Relaxed surfaces of CaAl3 (Pm-3m)

Miller indices refer to the conventional cell with roughly a = 4.3 Å. A slab's termination, or an adsorbate's site, needn't be the most stable one. Unless it was free, the lattice is the bulk crystal's, which may come from another functional.

A (211) slab (21 Al and 7 Ca atoms), relaxed in r2SCAN:
28
Lattice="6.0563 0 0 0 7.4174 0 0 0 27.2581" pbc="T T F"
Ca 5.949 2.084 8.011
Al 5.948 6.307 8.315
Al 2.92 2.518 8.439
Al 1.536 4.568 9.273
Al 4.305 4.568 9.273
Ca 2.921 7.246 9.708
Al 5.949 0.258 10.574
Al 1.499 2.421 10.916
Al 4.342 2.42 10.917
Al 2.92 4.898 11.761
Ca 5.949 4.924 11.852
Al 1.516 7.362 12.756
Al 4.325 7.363 12.756
Ca 2.92 2.472 13.629
Al 5.948 2.472 13.629
Al 1.516 5 14.502
Al 4.325 4.999 14.502
Ca 5.949 0.021 15.406
Al 2.92 0.047 15.497
Al 1.499 2.524 16.342
Al 4.342 2.525 16.341
Al 5.949 4.687 16.684
Ca 2.921 5.117 17.55
Al 1.536 0.377 17.985
Al 4.305 0.377 17.985
Al 2.92 2.427 18.819
Al 5.948 6.056 18.943
Ca 5.949 2.861 19.247

A (211) slab (42 Al and 14 Ca atoms), relaxed in r2SCAN with the first 24 atoms held:
56
Lattice="7.4174 0 0 0 12.1126 0 0 0 26.384" pbc="T T F"
Al 0 0 11.007
Ca 0 3.028 11.007
Al 0 6.056 11.007
Ca 0 9.084 11.007
Al 2.472 1.514 11.881
Al 2.472 4.542 11.881
Al 2.472 7.57 11.881
Al 2.472 10.599 11.881
Ca 4.945 0 12.755
Al 4.945 3.028 12.755
Ca 4.945 6.056 12.755
Al 4.945 9.084 12.755
Al 0 1.514 13.629
Al 0 4.542 13.629
Al 0 7.57 13.629
Al 0 10.599 13.629
Al 2.472 0 14.503
Ca 2.472 3.028 14.503
Al 2.472 6.056 14.503
Ca 2.472 9.084 14.503
Al 4.945 1.514 15.377
Al 4.945 4.542 15.377
Al 4.945 7.57 15.377
Al 4.945 10.599 15.377
Ca 4.671 3.019 7.21
Ca 4.672 9.082 7.214
Al 5.211 6.05 7.499
Al 5.254 12.108 7.467
Al 7.169 10.567 8.449
Al 7.168 1.534 8.461
Al 7.146 4.524 8.473
Al 7.148 7.575 8.469
Ca 2.433 6.051 8.941
Ca 2.45 12.106 8.933
Al 2.612 3.01 9.523
Al 2.628 9.089 9.542
Al 4.942 1.432 10.068
Al 4.923 4.605 10.082
Al 4.923 7.496 10.072
Al 4.947 10.681 10.066
Al 7.133 3.035 15.861
Al 7.195 9.084 15.912
Ca 0.078 6.104 16.433
Ca 0.127 12.111 16.568
Al 2.795 7.457 16.839
Al 2.855 1.275 17.014
Al 2.813 10.688 17.067
Al 2.711 4.693 17.188
Al 4.903 12.049 17.878
Al 4.839 6.01 18.023
Al 1.078 2.789 18.068
Al 1.162 9.004 18.205
Ca 5.262 2.972 18.359
Ca 5.22 9.043 18.375
Al 2.389 6.675 19.247
Al 0.438 4.961 19.297

A (221) slab (24 Al and 8 Ca atoms), relaxed in r2SCAN:
32
Lattice="6.0563 0 0 3.0281 9.0844 0 0 0 26.4398" pbc="T T F"
Al 2.934 7.252 7.739
Ca 5.962 8.25 8.029
Al 5.962 0.815 8.698
Al 4.574 5.59 8.998
Al 7.351 5.59 8.998
Ca 2.934 2.89 9.316
Al 5.962 3.372 9.552
Al 1.639 0.426 10.635
Al 4.23 0.426 10.635
Ca 2.934 7.132 11.049
Al 5.962 6.993 11.051
Al 4.421 4.534 11.699
Al 7.504 4.535 11.699
Al 2.934 2.114 12.46
Ca 5.962 2.063 12.466
Al 4.448 8.58 13.22
Al 7.476 8.58 13.22
Al 2.934 5.961 13.979
Ca 5.962 6.012 13.974
Al 1.447 3.541 14.741
Al 4.421 3.541 14.741
Ca 2.934 0.943 15.391
Al 5.962 1.082 15.388
Al 4.23 7.649 15.804
Al 7.695 7.649 15.804
Al 5.962 4.703 16.888
Ca 2.934 5.185 17.124
Al 1.295 2.485 17.442
Al 4.574 2.485 17.442
Al 5.962 7.26 17.741
Ca 8.991 8.909 18.411
Al 2.934 0.823 18.7

A (210) slab (42 Al and 14 Ca atoms), relaxed in r2SCAN:
56
Lattice="8.5649 0 0 0 9.5758 0 0 0 28.4262" pbc="T T F"
Ca 0.09 5.777 7.425
Al 4.37 7.444 8.236
Al 6.464 3.589 8.439
Al 1.942 8.299 8.397
Al 6.792 8.299 8.444
Al 2.244 3.585 8.462
Ca 4.367 1.177 8.63
Ca 0.083 1.377 8.751
Al 2.327 5.964 9.577
Al 6.403 5.954 9.582
Al 4.349 4.293 10.114
Al 0.102 4.344 10.247
Al 2.232 0.036 10.665
Al 6.499 0.068 10.729
Al 6.508 2.78 11.047
Ca 0.076 7.457 11.037
Al 2.217 2.734 11.089
Ca 4.362 7.482 11.259
Al 4.298 0.94 12.016
Al 0.15 0.854 12.084
Al 2.188 5.683 12.391
Al 6.531 5.656 12.403
Al 2.174 8.449 13.223
Al 6.548 8.382 13.236
Ca 0.094 3.679 13.341
Ca 4.34 3.701 13.29
Al 6.499 1.575 13.485
Al 0.082 6.711 14.178
Al 4.364 6.695 14.248
Al 2.216 2.256 14.941
Ca 0.058 0.129 15.136
Ca 4.377 0.151 15.085
Al 2.265 5.024 15.19
Al 6.456 4.958 15.203
Al 2.248 7.75 16.024
Al 6.47 7.723 16.035
Al 4.432 2.976 16.343
Al 0.015 2.891 16.41
Ca 0.08 5.924 17.168
Al 6.499 1.096 17.337
Al 2.225 1.05 17.379
Ca 4.358 5.949 17.389
Al 2.217 3.762 17.697
Al 6.514 3.795 17.761
Al 4.384 9.062 18.179
Al 0.067 9.114 18.312
Al 6.61 7.442 18.85
Al 2.121 7.452 18.844
Ca 4.366 2.453 19.676
Ca 0.084 2.654 19.797
Al 2.182 0.241 19.987
Al 6.526 0.245 19.964
Al 2.51 5.107 19.982
Al 6.225 5.108 20.029
Al 0.088 5.962 20.19
Ca 4.373 7.629 21.001

A (110) slab (30 Al and 10 Ca atoms), relaxed in r2SCAN:
40
Lattice="6.0563 0 0 0 8.5649 0 0 0 30.1607" pbc="T T F"
Al 4.785 2.137 7.508
Ca 0.152 4.505 8.71
Ca 0.152 8.333 8.71
Al 2.973 6.419 8.807
Al 3.17 0.625 8.877
Al 3.17 3.648 8.877
Al 1.458 2.137 10.426
Al 4.817 2.137 10.479
Al 4.735 6.419 10.745
Al 1.299 6.419 10.876
Ca 3.043 0.017 11.966
Al 0.011 0.052 12.003
Al 0.011 4.222 12.003
Ca 3.043 4.256 11.966
Al 1.521 2.137 13.529
Al 4.594 2.137 13.508
Al 4.573 6.419 13.525
Al 1.596 6.419 13.617
Ca 0.01 0.007 15.065
Al 3.027 0.016 15.065
Ca 0.01 4.267 15.065
Al 3.027 4.257 15.065
Al 1.596 6.419 16.514
Al 1.521 2.137 16.601
Al 4.594 2.137 16.623
Al 4.573 6.419 16.605
Al 0.011 0.052 18.127
Al 0.011 4.222 18.127
Ca 3.043 0.017 18.165
Ca 3.043 4.256 18.165
Al 1.299 6.419 19.255
Al 4.735 6.419 19.386
Al 1.458 2.137 19.705
Al 4.817 2.137 19.652
Al 3.17 0.625 21.253
Al 3.17 3.648 21.253
Al 2.973 6.419 21.324
Ca 0.152 4.505 21.421
Ca 0.152 8.333 21.421
Al 4.785 2.137 22.623
